Relaxed structures from a DFT study of these cases:
- H2 adsorbed on methylated amorphous SiO2 (a model of SiOCH), with 2.8 Si-CH3 and 1.4 OH per nm², carrying the product of O-H* + RuCp2 → O-Ru(C5H5)* + CpH
- the reaction Ru(C5H5)* + H2 → RuH(C5H5)* + H* (with that H on an atom that held the fragment) on methylated amorphous SiO2 (a model of SiOCH), with 2.8 Si-CH3 and 1.4 OH per nm², carrying the product of O-H* + RuCp2 → O-Ru(C5H5)* + CpH
- the reaction Ru(C5H5)* + H2 → RuH* + CpH on methylated amorphous SiO2 (a model of SiOCH), with 2.8 Si-CH3 and 1.4 OH per nm², carrying the product of O-H* + RuCp2 → O-Ru(C5H5)* + CpH

They can include metastable forms and reference structures, such as a clean host or a free molecule. Learned potentials proposed many of the starting structures, and made any amorphous part.

A slab (C9H26O56RuSi29), relaxed in r2SCAN+rVV10 with the first 34 atoms held:
121
Lattice="12.0481 0 0 -0.1842 12.0409 0 0 0 27.5" pbc="T T F"
H 6.495 8.504 6
H 1.397 2.37 6.221
H 5.891 4.253 6.189
H 11.44 11.547 6.236
O 0.269 11.59 6.618
O 0.771 2.226 6.933
O 8.161 3.645 7.092
H 10.634 4.226 7.212
Si 6.606 3.958 7.436
Si 6.571 8.685 7.449
Si 0.771 0.764 7.654
O 7.192 10.182 7.744
H 2.94 4.14 7.884
Si 9.444 3.98 8.027
O 5.941 2.668 8.148
O 7.549 7.546 8.092
O 5.076 8.57 8.086
O 2.237 0.405 8.21
O 6.488 5.182 8.481
O 9.145 0.083 8.704
O 11.695 0.874 8.784
O 9.067 5.368 8.81
O 3.884 10.753 8.875
O 9.703 2.679 8.951
Si 7.654 6.183 8.968
Si 7.948 10.878 9
Si 3.326 0.06 9.346
Si 10.2 1.178 9.301
Si 4.285 9.267 9.312
O 8.806 9.659 9.647
O 2.968 8.441 9.835
O 6.863 11.426 10.101
O 5.329 9.28 10.562
O 2.308 11.819 10.685
Si 3.016 4.303 9.33
O 3.013 5.897 9.472
O 4.473 1.164 9.662
Si 5.368 2.515 9.672
O 4.381 3.744 9.99
O 1.796 3.613 10.147
O 7.305 6.466 10.515
Si 2.847 7.026 10.585
O 6.53 2.628 10.819
O 10.326 1.085 10.902
Si 9.209 9.483 11.211
O 1.408 6.79 11.301
O 11.727 3.257 11.547
O 10.688 10.029 11.469
O 4.133 7.036 11.589
Si 1.296 3.321 11.66
O 9.025 7.968 11.717
Si 7.098 11.467 11.714
Si 10.464 2.327 11.933
O 9.041 3.157 11.861
Si 7.679 7.094 11.949
Si 4.972 8.402 11.918
Si 7.583 2.412 12.041
Si 2.006 0.3 12.13
O 7.935 0.847 12.061
O 8.177 10.347 12.094
O 1.979 1.937 12.201
O 0.316 11.846 12.337
O 6.412 7.965 12.517
O 1.685 4.573 12.652
O 5.869 11.267 12.746
Si 1.159 6.124 12.767
Si 11.427 10.618 12.782
O 3.983 9.252 12.872
O 8.004 5.963 13.03
O 0.287 9.37 13.273
O 2.746 11.628 13.256
O 10.746 1.818 13.42
O 11.705 6.117 13.39
O 7.094 2.753 13.551
H 9.232 3.885 13.762
O 1.93 7.181 13.75
O 10.38 11.238 13.858
Si 3.359 10.29 13.95
Si 1.133 8.497 14.341
Si 5.975 11.246 14.41
Si 10.36 0.692 14.54
O 9.189 4.297 14.635
Si 8.504 5.78 14.57
H 0.721 2.393 14.655
H 7.062 9.11 14.702
H 8.279 10.38 14.723
O 6.234 0.728 14.936
O 8.794 0.994 14.855
Si 7.409 1.851 14.918
O 2.269 9.513 14.882
O 4.53 10.73 14.95
H 1.462 2.678 14.963
Si 11.291 6.511 14.955
O 9.699 6.834 14.951
C 7.275 10.122 15.049
H 6.236 5.449 15.419
O 0.057 7.885 15.382
C 7.096 6.049 15.719
H 6.801 7.1 15.686
O 11.274 0.817 15.826
H 3.869 1.03 15.889
H 11.327 4.244 15.926
H 0.832 5.078 16.133
C 11.794 5.203 16.148
H 7.246 10.127 16.141
Ru 1.042 1.559 16.208
C 7.249 2.766 16.501
H 6.333 3.357 16.534
C 3.1 1.168 16.634
H 8.099 3.41 16.705
H 7.351 5.807 16.751
H 2.105 11.134 16.886
H 3.158 3.367 17.05
C 2.264 0.131 17.182
H 11.512 5.5 17.162
H 7.183 2.013 17.291
C 2.733 2.397 17.257
C 1.387 0.717 18.139
C 1.647 2.132 18.148
H 0.613 0.21 18.693
H 1.12 2.87 18.735

A slab (C9H26O56RuSi29), relaxed in r2SCAN+rVV10 with the first 34 atoms held:
121
Lattice="12.0481 0 0 -0.1842 12.0409 0 0 0 27.5" pbc="T T F"
H 6.495 8.504 6
H 1.397 2.37 6.221
H 5.891 4.253 6.189
H 11.44 11.547 6.236
O 0.269 11.59 6.618
O 0.771 2.226 6.933
O 8.161 3.645 7.092
H 10.634 4.226 7.212
Si 6.606 3.958 7.436
Si 6.571 8.685 7.449
Si 0.771 0.764 7.654
O 7.192 10.182 7.744
H 2.94 4.14 7.884
Si 9.444 3.98 8.027
O 5.941 2.668 8.148
O 7.549 7.546 8.092
O 5.076 8.57 8.086
O 2.237 0.405 8.21
O 6.488 5.182 8.481
O 9.145 0.083 8.704
O 11.695 0.874 8.784
O 9.067 5.368 8.81
O 3.884 10.753 8.875
O 9.703 2.679 8.951
Si 7.654 6.183 8.968
Si 7.948 10.878 9
Si 3.326 0.06 9.346
Si 10.2 1.178 9.301
Si 4.285 9.267 9.312
O 8.806 9.659 9.647
O 2.968 8.441 9.835
O 6.863 11.426 10.101
O 5.329 9.28 10.562
O 2.308 11.819 10.685
Si 3.018 4.299 9.332
O 3.009 5.894 9.467
O 4.471 1.166 9.663
Si 5.369 2.515 9.671
O 4.387 3.749 9.989
O 1.81 3.601 10.161
O 7.302 6.467 10.513
Si 2.848 7.023 10.581
O 6.533 2.629 10.815
O 10.319 1.081 10.902
Si 9.2 9.486 11.216
O 1.408 6.783 11.295
O 11.728 3.247 11.531
O 10.671 10.038 11.5
O 4.134 7.031 11.583
Si 1.295 3.31 11.671
O 9.021 7.968 11.717
Si 7.091 11.472 11.714
Si 10.463 2.325 11.93
O 9.041 3.159 11.857
Si 7.677 7.09 11.947
Si 4.975 8.396 11.916
Si 7.583 2.418 12.039
Si 2 0.294 12.129
O 7.929 0.85 12.063
O 8.164 10.347 12.098
O 1.98 1.931 12.228
O 0.307 11.851 12.323
O 6.413 7.961 12.517
O 1.668 4.567 12.663
O 5.857 11.275 12.742
Si 1.146 6.118 12.759
Si 11.425 10.632 12.801
O 3.992 9.241 12.876
O 7.999 5.951 13.021
O 2.735 11.601 13.247
O 0.298 9.386 13.279
O 10.75 1.828 13.416
O 11.687 6.131 13.367
O 7.085 2.766 13.545
O 1.919 7.168 13.747
H 9.253 3.886 13.783
O 10.419 11.262 13.912
Si 3.36 10.274 13.953
Si 1.133 8.489 14.336
Si 5.968 11.258 14.406
Si 10.36 0.735 14.562
Si 8.489 5.783 14.565
O 9.181 4.304 14.651
H 7.071 9.126 14.691
H 8.276 10.408 14.728
O 8.781 1.011 14.841
O 6.223 0.739 14.928
Si 7.397 1.865 14.913
Si 11.269 6.52 14.932
O 9.68 6.849 14.931
O 2.285 9.48 14.885
O 4.525 10.738 14.95
H 3.478 1.156 15.048
C 7.272 10.138 15.045
H 1.714 3.18 15.309
H 6.223 5.446 15.418
O 0.041 7.889 15.369
C 7.079 6.056 15.708
H 6.776 7.104 15.661
H 11.446 4.213 15.801
O 11.224 0.963 15.859
C 2.953 1.422 15.951
C 2.03 2.521 16.103
C 11.773 5.204 16.116
H 7.236 10.135 16.138
H 0.811 5.215 16.228
H 0.332 11.022 16.3
Ru 1.041 0.68 16.509
C 7.23 2.774 16.499
H 6.303 3.347 16.539
H 1.127 11.021 16.615
H 8.071 3.432 16.701
H 7.334 5.83 16.744
H 11.343 5.411 17.1
C 3.092 0.78 17.215
H 7.183 2.017 17.285
C 1.564 2.516 17.442
H 3.523 11.956 17.409
H 0.821 3.176 17.862
C 2.2 1.411 18.127
H 2.041 1.133 19.158

A slab (C9H24O56RuSi29), relaxed in r2SCAN+rVV10 with the first 34 atoms held:
119
Lattice="12.0481 0 0 -0.1842 12.0409 0 0 0 27.5" pbc="T T F"
H 6.495 8.504 6
H 1.397 2.37 6.221
H 5.891 4.253 6.189
H 11.44 11.547 6.236
O 0.269 11.59 6.618
O 0.771 2.226 6.933
O 8.161 3.645 7.092
H 10.634 4.226 7.212
Si 6.606 3.958 7.436
Si 6.571 8.685 7.449
Si 0.771 0.764 7.654
O 7.192 10.182 7.744
H 2.94 4.14 7.884
Si 9.444 3.98 8.027
O 5.941 2.668 8.148
O 7.549 7.546 8.092
O 5.076 8.57 8.086
O 2.237 0.405 8.21
O 6.488 5.182 8.481
O 9.145 0.083 8.704
O 11.695 0.874 8.784
O 9.067 5.368 8.81
O 3.884 10.753 8.875
O 9.703 2.679 8.951
Si 7.654 6.183 8.968
Si 7.948 10.878 9
Si 3.326 0.06 9.346
Si 10.2 1.178 9.301
Si 4.285 9.267 9.312
O 8.806 9.659 9.647
O 2.968 8.441 9.835
O 6.863 11.426 10.101
O 5.329 9.28 10.562
O 2.308 11.819 10.685
Si 3.02 4.301 9.333
O 3.01 5.896 9.472
O 4.471 1.166 9.663
Si 5.37 2.514 9.673
O 4.391 3.75 9.989
O 1.813 3.606 10.165
O 7.3 6.465 10.513
Si 2.848 7.025 10.585
O 6.53 2.62 10.825
O 10.325 1.085 10.902
Si 9.202 9.477 11.212
O 1.409 6.791 11.304
O 11.73 3.26 11.531
O 10.682 10.022 11.473
O 4.134 7.034 11.588
Si 1.298 3.319 11.676
O 9.02 7.962 11.717
Si 7.097 11.467 11.714
O 9.041 3.161 11.849
Si 10.466 2.336 11.921
Si 7.674 7.087 11.948
Si 4.973 8.401 11.919
Si 7.589 2.411 12.044
Si 1.996 0.298 12.126
O 7.941 0.844 12.07
O 8.172 10.343 12.095
O 1.976 1.934 12.226
O 0.303 11.851 12.314
O 6.411 7.962 12.517
O 1.672 4.576 12.668
O 5.864 11.27 12.742
Si 1.147 6.129 12.769
Si 11.43 10.619 12.774
O 3.988 9.246 12.879
O 7.992 5.946 13.022
O 2.733 11.609 13.245
O 0.303 9.382 13.263
O 10.75 1.835 13.41
O 11.686 6.136 13.371
O 7.113 2.754 13.558
H 9.265 3.89 13.79
O 1.916 7.177 13.762
O 10.39 11.246 13.858
Si 3.354 10.281 13.954
Si 1.127 8.503 14.345
Si 5.975 11.246 14.406
Si 10.375 0.706 14.515
Si 8.487 5.783 14.566
O 9.194 4.31 14.656
H 7.068 9.103 14.679
H 8.275 10.381 14.731
H 3.328 1.338 14.777
O 6.263 0.721 14.934
O 8.827 1.015 14.888
Si 7.424 1.856 14.929
Si 11.261 6.531 14.934
O 9.671 6.858 14.924
O 2.271 9.505 14.889
O 4.524 10.745 14.946
C 7.269 10.112 15.042
H 2.165 3.693 15.371
H 6.227 5.421 15.423
O 0.024 7.906 15.365
C 7.075 6.045 15.71
H 6.758 7.088 15.658
O 11.355 0.839 15.771
C 2.988 1.647 15.752
H 11.571 4.216 15.762
C 2.372 2.899 16.072
C 11.771 5.224 16.126
H 7.227 10.102 16.134
H 0.791 5.329 16.33
Ru 1.028 1.343 16.47
C 7.241 2.767 16.51
H 6.3 3.317 16.547
H 8.066 3.444 16.711
H 7.334 5.827 16.747
C 3.049 0.864 16.945
H 3.236 11.893 17.009
H 11.245 5.352 17.075
H 7.209 2.012 17.3
C 2.058 2.884 17.471
C 2.482 1.629 18.004
H 1.548 3.662 18.018
H 2.333 1.293 19.018

A slab (C9H26O56RuSi29), relaxed in r2SCAN+rVV10 with the first 34 atoms held:
121
Lattice="12.0481 0 0 -0.1842 12.0409 0 0 0 27.5" pbc="T T F"
H 6.495 8.504 6
H 1.397 2.37 6.221
H 5.891 4.253 6.189
H 11.44 11.547 6.236
O 0.269 11.59 6.618
O 0.771 2.226 6.933
O 8.161 3.645 7.092
H 10.634 4.226 7.212
Si 6.606 3.958 7.436
Si 6.571 8.685 7.449
Si 0.771 0.764 7.654
O 7.192 10.182 7.744
H 2.94 4.14 7.884
Si 9.444 3.98 8.027
O 5.941 2.668 8.148
O 7.549 7.546 8.092
O 5.076 8.57 8.086
O 2.237 0.405 8.21
O 6.488 5.182 8.481
O 9.145 0.083 8.704
O 11.695 0.874 8.784
O 9.067 5.368 8.81
O 3.884 10.753 8.875
O 9.703 2.679 8.951
Si 7.654 6.183 8.968
Si 7.948 10.878 9
Si 3.326 0.06 9.346
Si 10.2 1.178 9.301
Si 4.285 9.267 9.312
O 8.806 9.659 9.647
O 2.968 8.441 9.835
O 6.863 11.426 10.101
O 5.329 9.28 10.562
O 2.308 11.819 10.685
Si 3.016 4.303 9.33
O 3.013 5.897 9.472
O 4.473 1.164 9.662
Si 5.368 2.515 9.672
O 4.381 3.744 9.99
O 1.796 3.613 10.147
O 7.306 6.466 10.515
Si 2.848 7.026 10.585
O 6.531 2.628 10.819
O 10.326 1.085 10.902
Si 9.209 9.483 11.211
O 1.408 6.79 11.301
O 11.727 3.257 11.547
O 10.688 10.03 11.47
O 4.133 7.036 11.589
Si 1.296 3.321 11.661
O 9.025 7.968 11.717
Si 7.098 11.467 11.714
Si 10.464 2.327 11.933
O 9.041 3.157 11.861
Si 7.679 7.094 11.949
Si 4.972 8.402 11.918
Si 7.583 2.412 12.041
Si 2.006 0.3 12.13
O 7.935 0.847 12.061
O 8.177 10.347 12.094
O 1.979 1.937 12.201
O 0.316 11.846 12.337
O 6.412 7.965 12.517
O 1.685 4.573 12.652
O 5.868 11.267 12.746
Si 1.159 6.124 12.767
Si 11.427 10.618 12.782
O 3.983 9.252 12.872
O 8.005 5.963 13.03
O 0.287 9.369 13.273
O 2.746 11.628 13.256
O 10.746 1.818 13.42
O 11.706 6.117 13.39
O 7.094 2.753 13.551
H 9.232 3.885 13.762
O 1.93 7.181 13.75
O 10.38 11.238 13.858
Si 3.359 10.29 13.95
Si 1.133 8.497 14.341
Si 5.975 11.247 14.41
Si 10.36 0.692 14.541
O 9.189 4.297 14.635
Si 8.504 5.78 14.57
H 0.723 2.39 14.657
H 7.063 9.111 14.701
H 8.279 10.382 14.724
O 6.233 0.729 14.936
O 8.793 0.995 14.855
Si 7.409 1.852 14.917
O 2.269 9.513 14.881
H 1.464 2.675 14.966
Si 11.291 6.511 14.955
O 9.7 6.834 14.951
C 7.275 10.123 15.049
O 4.53 10.73 14.95
H 6.235 5.451 15.419
O 0.057 7.884 15.382
C 7.096 6.049 15.719
H 6.802 7.101 15.686
O 11.272 0.819 15.827
H 3.871 1.039 15.894
H 11.328 4.243 15.924
H 0.833 5.077 16.132
C 11.795 5.202 16.147
H 7.245 10.127 16.141
Ru 1.041 1.557 16.21
C 7.248 2.766 16.501
H 6.333 3.358 16.534
C 3.1 1.171 16.638
H 8.098 3.41 16.705
H 7.351 5.807 16.751
H 2.112 11.133 16.878
H 3.149 3.368 17.066
C 2.267 0.129 17.179
H 11.514 5.498 17.161
H 7.182 2.013 17.29
C 2.727 2.395 17.266
C 1.386 0.707 18.138
C 1.641 2.122 18.155
H 0.613 0.194 18.688
H 1.11 2.855 18.744

A slab (C9H26O56RuSi29), relaxed in r2SCAN+rVV10 with the first 34 atoms held:
121
Lattice="12.0481 0 0 -0.1842 12.0409 0 0 0 27.5" pbc="T T F"
H 6.495 8.504 6
H 1.397 2.37 6.221
H 5.891 4.253 6.189
H 11.44 11.547 6.236
O 0.269 11.59 6.618
O 0.771 2.226 6.933
O 8.161 3.645 7.092
H 10.634 4.226 7.212
Si 6.606 3.958 7.436
Si 6.571 8.685 7.449
Si 0.771 0.764 7.654
O 7.192 10.182 7.744
H 2.94 4.14 7.884
Si 9.444 3.98 8.027
O 5.941 2.668 8.148
O 7.549 7.546 8.092
O 5.076 8.57 8.086
O 2.237 0.405 8.21
O 6.488 5.182 8.481
O 9.145 0.083 8.704
O 11.695 0.874 8.784
O 9.067 5.368 8.81
O 3.884 10.753 8.875
O 9.703 2.679 8.951
Si 7.654 6.183 8.968
Si 7.948 10.878 9
Si 3.326 0.06 9.346
Si 10.2 1.178 9.301
Si 4.285 9.267 9.312
O 8.806 9.659 9.647
O 2.968 8.441 9.835
O 6.863 11.426 10.101
O 5.329 9.28 10.562
O 2.308 11.819 10.685
Si 3.018 4.299 9.332
O 3.009 5.894 9.467
O 4.471 1.166 9.663
Si 5.369 2.515 9.671
O 4.387 3.749 9.989
O 1.81 3.601 10.162
O 7.302 6.467 10.513
Si 2.848 7.023 10.581
O 6.533 2.629 10.816
O 10.319 1.081 10.902
Si 9.199 9.486 11.216
O 1.407 6.783 11.295
O 11.728 3.247 11.531
O 10.671 10.038 11.5
O 4.134 7.031 11.583
Si 1.295 3.31 11.671
O 9.02 7.968 11.717
Si 7.091 11.472 11.714
Si 10.462 2.325 11.93
O 9.041 3.159 11.857
Si 7.677 7.09 11.946
Si 4.975 8.396 11.915
Si 7.583 2.418 12.039
Si 1.999 0.294 12.128
O 7.93 0.85 12.063
O 8.164 10.347 12.098
O 1.98 1.931 12.228
O 0.306 11.852 12.322
O 6.412 7.961 12.517
O 1.668 4.567 12.663
O 5.857 11.275 12.742
Si 1.146 6.119 12.759
Si 11.425 10.632 12.801
O 3.992 9.241 12.877
O 7.998 5.951 13.02
O 2.734 11.6 13.246
O 0.298 9.387 13.279
O 10.749 1.829 13.417
O 11.687 6.131 13.367
O 7.086 2.766 13.545
O 1.919 7.168 13.747
H 9.253 3.887 13.784
O 10.419 11.263 13.912
Si 3.36 10.274 13.953
Si 1.133 8.489 14.336
Si 5.968 11.259 14.406
Si 10.359 0.735 14.562
Si 8.488 5.783 14.565
O 9.181 4.305 14.651
H 7.071 9.126 14.69
H 8.275 10.409 14.728
O 8.781 1.011 14.842
O 6.223 0.74 14.928
Si 7.396 1.866 14.913
Si 11.268 6.521 14.932
O 9.679 6.85 14.93
O 2.285 9.48 14.885
O 4.524 10.739 14.949
H 3.476 1.169 15.026
C 7.271 10.138 15.045
H 1.705 3.185 15.294
H 6.222 5.447 15.418
O 0.04 7.889 15.369
C 7.078 6.057 15.708
H 6.775 7.105 15.661
H 11.444 4.215 15.802
O 11.222 0.962 15.86
C 2.954 1.433 15.931
C 2.028 2.528 16.087
C 11.771 5.206 16.117
H 7.235 10.135 16.138
H 0.809 5.217 16.23
H 0.338 11.026 16.298
Ru 1.044 0.685 16.5
C 7.229 2.775 16.499
H 6.302 3.347 16.538
H 1.135 11.026 16.606
H 8.069 3.432 16.701
H 7.334 5.83 16.744
H 11.34 5.413 17.1
C 3.1 0.79 17.194
H 7.182 2.018 17.285
C 1.567 2.521 17.428
H 3.533 11.967 17.383
H 0.825 3.18 17.852
C 2.21 1.418 18.11
H 2.056 1.139 19.141

A slab (C9H24O56RuSi29), relaxed in r2SCAN+rVV10 with the first 34 atoms held:
119
Lattice="12.0481 0 0 -0.1842 12.0409 0 0 0 27.5" pbc="T T F"
H 6.495 8.504 6
H 1.397 2.37 6.221
H 5.891 4.253 6.189
H 11.44 11.547 6.236
O 0.269 11.59 6.618
O 0.771 2.226 6.933
O 8.161 3.645 7.092
H 10.634 4.226 7.212
Si 6.606 3.958 7.436
Si 6.571 8.685 7.449
Si 0.771 0.764 7.654
O 7.192 10.182 7.744
H 2.94 4.14 7.884
Si 9.444 3.98 8.027
O 5.941 2.668 8.148
O 7.549 7.546 8.092
O 5.076 8.57 8.086
O 2.237 0.405 8.21
O 6.488 5.182 8.481
O 9.145 0.083 8.704
O 11.695 0.874 8.784
O 9.067 5.368 8.81
O 3.884 10.753 8.875
O 9.703 2.679 8.951
Si 7.654 6.183 8.968
Si 7.948 10.878 9
Si 3.326 0.06 9.346
Si 10.2 1.178 9.301
Si 4.285 9.267 9.312
O 8.806 9.659 9.647
O 2.968 8.441 9.835
O 6.863 11.426 10.101
O 5.329 9.28 10.562
O 2.308 11.819 10.685
Si 3.02 4.301 9.333
O 3.01 5.896 9.473
O 4.471 1.166 9.663
Si 5.371 2.514 9.674
O 4.391 3.749 9.989
O 1.813 3.606 10.166
O 7.299 6.465 10.512
Si 2.847 7.025 10.585
O 6.53 2.619 10.826
O 10.325 1.086 10.902
Si 9.202 9.477 11.212
O 1.409 6.791 11.304
O 11.73 3.26 11.531
O 10.682 10.021 11.472
O 4.133 7.035 11.588
Si 1.298 3.319 11.676
O 9.019 7.961 11.717
Si 7.098 11.467 11.714
O 9.041 3.161 11.848
Si 10.466 2.336 11.921
Si 7.673 7.087 11.948
Si 4.972 8.401 11.919
Si 7.589 2.411 12.045
Si 1.996 0.298 12.126
O 7.942 0.843 12.07
O 8.172 10.343 12.094
O 1.977 1.935 12.226
O 0.303 11.851 12.313
O 6.411 7.963 12.517
O 1.672 4.577 12.667
O 5.865 11.27 12.742
Si 1.147 6.129 12.769
Si 11.43 10.619 12.773
O 3.987 9.246 12.88
O 7.989 5.945 13.021
O 2.733 11.609 13.245
O 0.303 9.383 13.263
O 10.751 1.836 13.41
O 11.686 6.137 13.372
O 7.115 2.752 13.56
H 9.265 3.891 13.793
O 1.916 7.178 13.762
O 10.389 11.246 13.857
Si 3.355 10.282 13.955
Si 1.127 8.504 14.345
Si 5.976 11.244 14.406
Si 10.377 0.706 14.516
Si 8.486 5.786 14.565
O 9.193 4.314 14.658
H 7.071 9.101 14.674
H 8.277 10.38 14.732
H 3.344 1.363 14.754
O 6.267 0.719 14.936
O 8.831 1.018 14.893
Si 7.426 1.855 14.931
Si 11.259 6.534 14.933
O 9.669 6.863 14.918
O 2.271 9.505 14.889
O 4.525 10.744 14.945
C 7.27 10.109 15.04
H 2.128 3.696 15.325
H 6.228 5.423 15.43
O 0.023 7.907 15.365
C 2.999 1.674 15.726
C 7.076 6.048 15.712
H 6.757 7.091 15.658
O 11.362 0.834 15.769
H 11.577 4.22 15.763
C 2.353 2.914 16.034
C 11.761 5.229 16.131
H 7.227 10.097 16.132
Ru 1.044 1.335 16.448
H 0.775 5.346 16.352
C 7.238 2.768 16.51
H 6.297 3.317 16.544
H 8.062 3.447 16.711
H 7.339 5.834 16.748
C 3.08 0.904 16.925
H 3.289 11.943 16.999
H 11.217 5.351 17.07
H 7.206 2.015 17.302
C 2.039 2.904 17.433
C 2.493 1.664 17.977
H 1.512 3.675 17.974
H 2.353 1.334 18.995

A slab (C4H20O56RuSi29), relaxed in r2SCAN+rVV10 with the first 34 atoms held:
110
Lattice="12.0481 0 0 -0.1842 12.0409 0 0 0 27.5" pbc="T T F"
H 6.495 8.504 6
H 1.397 2.37 6.221
H 5.891 4.253 6.189
H 11.44 11.547 6.236
O 0.269 11.59 6.618
O 0.771 2.226 6.933
O 8.161 3.645 7.092
H 10.634 4.226 7.212
Si 6.606 3.958 7.436
Si 6.571 8.685 7.449
Si 0.771 0.764 7.654
O 7.192 10.182 7.744
H 2.94 4.14 7.884
Si 9.444 3.98 8.027
O 5.941 2.668 8.148
O 7.549 7.546 8.092
O 5.076 8.57 8.086
O 2.237 0.405 8.21
O 6.488 5.182 8.481
O 9.145 0.083 8.704
O 11.695 0.874 8.784
O 9.067 5.368 8.81
O 3.884 10.753 8.875
O 9.703 2.679 8.951
Si 7.654 6.183 8.968
Si 7.948 10.878 9
Si 3.326 0.06 9.346
Si 10.2 1.178 9.301
Si 4.285 9.267 9.312
O 8.806 9.659 9.647
O 2.968 8.441 9.835
O 6.863 11.426 10.101
O 5.329 9.28 10.562
O 2.308 11.819 10.685
Si 3.029 4.301 9.339
O 3.033 5.896 9.489
O 4.481 1.159 9.665
Si 5.387 2.504 9.687
O 4.396 3.736 9.997
O 1.805 3.636 10.175
O 7.299 6.47 10.515
Si 2.861 7.03 10.595
O 10.351 1.079 10.901
O 6.542 2.596 10.862
Si 9.232 9.452 11.187
O 1.435 6.811 11.335
O 10.732 9.986 11.335
O 11.733 3.27 11.584
O 4.14 7.051 11.606
Si 1.302 3.349 11.691
O 9.038 7.944 11.712
Si 7.117 11.425 11.716
O 9.072 3.11 11.907
Si 4.966 8.423 11.934
Si 10.504 2.291 11.964
Si 7.673 7.097 11.951
Si 2.025 0.331 12.12
O 7.966 0.796 12.076
Si 7.613 2.361 12.079
O 8.205 10.311 12.078
O 1.973 1.955 12.212
O 0.361 11.803 12.319
O 6.412 7.985 12.517
O 1.7 4.601 12.681
Si 11.467 10.551 12.655
Si 1.192 6.153 12.803
O 5.907 11.201 12.772
O 3.945 9.25 12.901
O 7.977 5.966 13.04
O 0.317 9.272 13.094
O 2.855 11.706 13.192
O 10.837 1.722 13.423
O 11.732 6.169 13.403
O 7.196 2.655 13.623
H 9.237 3.89 13.725
O 10.337 11.112 13.673
O 1.958 7.226 13.802
Si 3.381 10.378 13.928
Si 1.093 8.532 14.292
Si 6.035 11.152 14.438
Si 10.49 0.516 14.468
O 9.259 4.316 14.593
Si 8.515 5.77 14.568
H 7.055 8.96 14.696
H 8.295 10.209 14.718
O 2.123 9.717 14.844
O 9.687 6.856 14.94
O 6.421 0.602 14.995
O 8.993 0.92 14.956
Si 7.571 1.745 14.977
Si 11.281 6.557 14.957
O 4.551 10.708 14.961
C 7.288 9.964 15.052
O 0.009 7.978 15.349
H 6.282 5.336 15.461
O 11.595 0.343 15.621
H 2.167 0.156 15.689
C 7.123 5.969 15.748
H 6.782 7.006 15.742
H 11.467 4.289 15.873
Ru 0.841 11.174 15.858
H 7.271 9.961 16.144
H 0.873 5.25 16.197
C 11.83 5.277 16.154
C 7.428 2.677 16.548
H 6.497 3.241 16.596
H 8.266 3.349 16.712
H 7.412 5.721 16.77
H 11.469 5.508 17.158
H 7.41 1.94 17.355

A slab (C4H20O56RuSi29, net moment 2 μB), relaxed in r2SCAN+rVV10 with the first 34 atoms held:
110
Lattice="12.0481 0 0 -0.1842 12.0409 0 0 0 27.5" pbc="T T F"
H 6.495 8.504 6
H 1.397 2.37 6.221
H 5.891 4.253 6.189
H 11.44 11.547 6.236
O 0.269 11.59 6.618
O 0.771 2.226 6.933
O 8.161 3.645 7.092
H 10.634 4.226 7.212
Si 6.606 3.958 7.436
Si 6.571 8.685 7.449
Si 0.771 0.764 7.654
O 7.192 10.182 7.744
H 2.94 4.14 7.884
Si 9.444 3.98 8.027
O 5.941 2.668 8.148
O 7.549 7.546 8.092
O 5.076 8.57 8.086
O 2.237 0.405 8.21
O 6.488 5.182 8.481
O 9.145 0.083 8.704
O 11.695 0.874 8.784
O 9.067 5.368 8.81
O 3.884 10.753 8.875
O 9.703 2.679 8.951
Si 7.654 6.183 8.968
Si 7.948 10.878 9
Si 3.326 0.06 9.346
Si 10.2 1.178 9.301
Si 4.285 9.267 9.312
O 8.806 9.659 9.647
O 2.968 8.441 9.835
O 6.863 11.426 10.101
O 5.329 9.28 10.562
O 2.308 11.819 10.685
Si 3.021 4.301 9.335
O 3.028 5.896 9.482
O 4.478 1.161 9.665
Si 5.378 2.51 9.681
O 4.387 3.738 9.994
O 1.798 3.624 10.161
O 7.296 6.473 10.513
Si 2.855 7.028 10.59
O 6.536 2.615 10.845
O 10.331 1.076 10.9
Si 9.205 9.465 11.201
O 1.422 6.802 11.315
O 10.694 10.011 11.395
O 11.725 3.258 11.562
O 4.132 7.049 11.602
Si 1.293 3.337 11.676
O 9.017 7.957 11.722
Si 7.101 11.447 11.717
Si 10.484 2.3 11.949
O 9.058 3.128 11.89
Si 4.959 8.421 11.93
Si 7.66 7.094 11.953
Si 2.005 0.324 12.115
O 7.944 0.821 12.07
Si 7.596 2.386 12.067
O 8.196 10.341 12.095
O 1.97 1.949 12.207
O 0.322 11.831 12.269
O 6.402 7.983 12.521
O 1.688 4.587 12.663
Si 11.476 10.567 12.684
Si 1.174 6.136 12.779
O 5.882 11.226 12.759
O 3.941 9.26 12.884
O 7.967 5.958 13.034
O 0.361 9.299 13.086
O 2.752 11.673 13.25
O 10.803 1.738 13.41
O 11.711 6.158 13.371
O 7.155 2.699 13.597
H 9.232 3.893 13.72
O 1.949 7.192 13.779
O 10.473 11.12 13.848
Si 3.36 10.342 13.947
Si 1.111 8.509 14.283
Si 6.004 11.192 14.428
Si 10.458 0.605 14.528
O 9.237 4.308 14.593
Si 8.5 5.766 14.565
H 7.057 9.02 14.693
H 8.283 10.282 14.735
O 8.912 0.934 14.893
Si 11.271 6.541 14.932
O 9.679 6.847 14.925
O 2.161 9.635 14.865
O 6.347 0.655 14.966
Si 7.509 1.785 14.953
O 4.535 10.72 14.954
C 7.274 10.026 15.052
O 0 7.962 15.316
H 6.265 5.352 15.461
Ru 0.579 11.208 15.586
O 11.491 0.621 15.746
C 7.109 5.983 15.741
H 6.774 7.022 15.72
H 11.459 4.271 15.855
H 0.874 5.227 16.147
C 11.83 5.259 16.121
H 7.24 10.02 16.144
C 7.386 2.699 16.535
H 6.457 3.266 16.601
H 1.654 11.738 16.593
H 8.229 3.364 16.702
H 7.395 5.749 16.767
H 11.488 5.498 17.13
H 7.373 1.95 17.33
